Relaxed structures: Fm-3m VN(100) on P4/mmm BaNb7O9(001)

2 cells of VN(100) on 1 of BaNb7O9(001), with [010] along [100]; the film is strained by +2.2% and +2.2% in the plane and −1.0% along its normal. The learned potential PET-MAD placed the film on the substrate, for up to three pairs of terminations. DFT then relaxed up to 6 Å on each side of the interface, with the rest of the substrate held and the rest of the film rigid, and the same atoms of each slab alone.

The interface (1 Ba, 12 N, 7 Nb, 9 O and 12 V atoms), relaxed in r2SCAN+rVV10:
41
Lattice="4.1912 0 0 0 4.1912 0 0 0 35.84" pbc="T T F"
O 2.09 2.096 6.621
Ba 0.002 0.002 6.727
O 2.094 0 8.557
O 0 2.099 8.557
Nb 2.096 2.097 8.668
Nb 4.191 2.093 10.663
O 0 4.19 10.749
Nb 2.098 4.189 10.664
O 2.1 0 12.791
O 0.003 2.096 12.791
Nb 2.099 2.096 12.803
O 0.003 0 14.834
Nb 2.097 0.008 14.917
Nb 0.007 2.095 14.917
Nb 2.101 2.098 16.853
O 2.114 0.003 16.997
O 0.006 2.112 16.997
N 2.099 2.095 19.017
N 0.032 0.029 19.074
V 4.137 2.211 19.153
V 2.212 4.133 19.153
N 2.073 0.112 21.074
N 0.116 2.07 21.073
V 2.272 2.268 21.058
V 4.098 4.094 21.076
N 0.099 0.096 23.097
N 2.101 2.097 23.068
V 4.134 2.252 23.055
V 2.256 4.128 23.057
V 0.044 0.045 25.068
N 2.14 0.045 25.068
N 0.044 2.141 25.068
V 2.14 2.141 25.068
N 0.055 0.046 27.088
N 2.15 2.142 27.088
V 2.151 0.046 27.169
V 0.056 2.142 27.169
V 0.046 0.047 28.966
V 2.142 2.142 28.966
N 2.146 0.048 29.19
N 0.051 2.143 29.19

The strained slab of Fm-3m VN(100) alone (12 N and 12 V atoms), relaxed in r2SCAN+rVV10:
24
Lattice="4.1912 0 0 0 4.1912 0 0 0 24" pbc="T T F"
N 0.065 0.065 6.882
N 2.167 2.167 6.882
V 2.229 0.002 7.115
V 0.001 2.23 7.115
N 2.093 0.139 8.979
N 0.138 2.092 8.979
V 2.281 2.282 8.973
V 4.141 4.14 8.971
N 0.119 0.118 10.981
N 2.113 2.114 10.981
V 4.146 2.277 10.997
V 2.279 4.146 10.999
V 0.063 0.068 12.979
N 2.159 0.068 12.979
N 0.063 2.163 12.979
V 2.159 2.163 12.979
N 0.074 0.069 14.999
N 2.169 2.165 14.999
V 2.17 0.069 15.079
V 0.075 2.164 15.079
V 0.066 0.069 16.877
V 2.161 2.165 16.877
N 2.165 0.07 17.101
N 0.07 2.166 17.101

The interface (1 Ba, 12 N, 7 Nb, 9 O and 12 V atoms), relaxed in r2SCAN+rVV10:
41
Lattice="4.1912 0 0 0 4.1912 0 0 0 35.84" pbc="T T F"
O 2.085 0.005 6.503
O 4.185 2.095 6.505
Nb 2.094 2.106 6.634
Nb 4.185 2.099 8.534
Nb 2.093 4.183 8.534
O 4.188 0.003 8.7
O 2.086 0.005 10.723
O 4.187 2.096 10.723
Nb 2.093 2.099 10.757
O 4.187 0.001 12.808
Nb 4.184 2.097 12.835
Nb 2.092 4.188 12.835
Nb 2.095 2.1 14.823
O 2.087 0.005 14.927
O 0 2.09 14.928
Ba 4.144 4.14 16.681
O 2.17 2.182 17.035
V 2.132 2.144 18.979
N 2.334 0.202 19.125
N 0.187 2.35 19.125
V 0.311 0.331 19.461
N 2.326 2.339 21.086
V 2.219 0.313 21.186
V 0.298 2.234 21.187
N 0.143 0.159 21.284
V 2.159 2.17 23.145
N 2.33 0.133 23.203
N 0.121 2.342 23.203
V 0.316 0.328 23.27
N 0.176 0.192 25.198
V 2.271 0.192 25.198
V 0.176 2.288 25.198
N 2.271 2.288 25.198
N 2.282 0.193 27.218
N 0.186 2.288 27.218
V 0.187 0.193 27.299
V 2.283 2.288 27.299
V 2.273 0.193 29.096
V 0.178 2.289 29.096
N 0.182 0.194 29.321
N 2.278 2.29 29.321
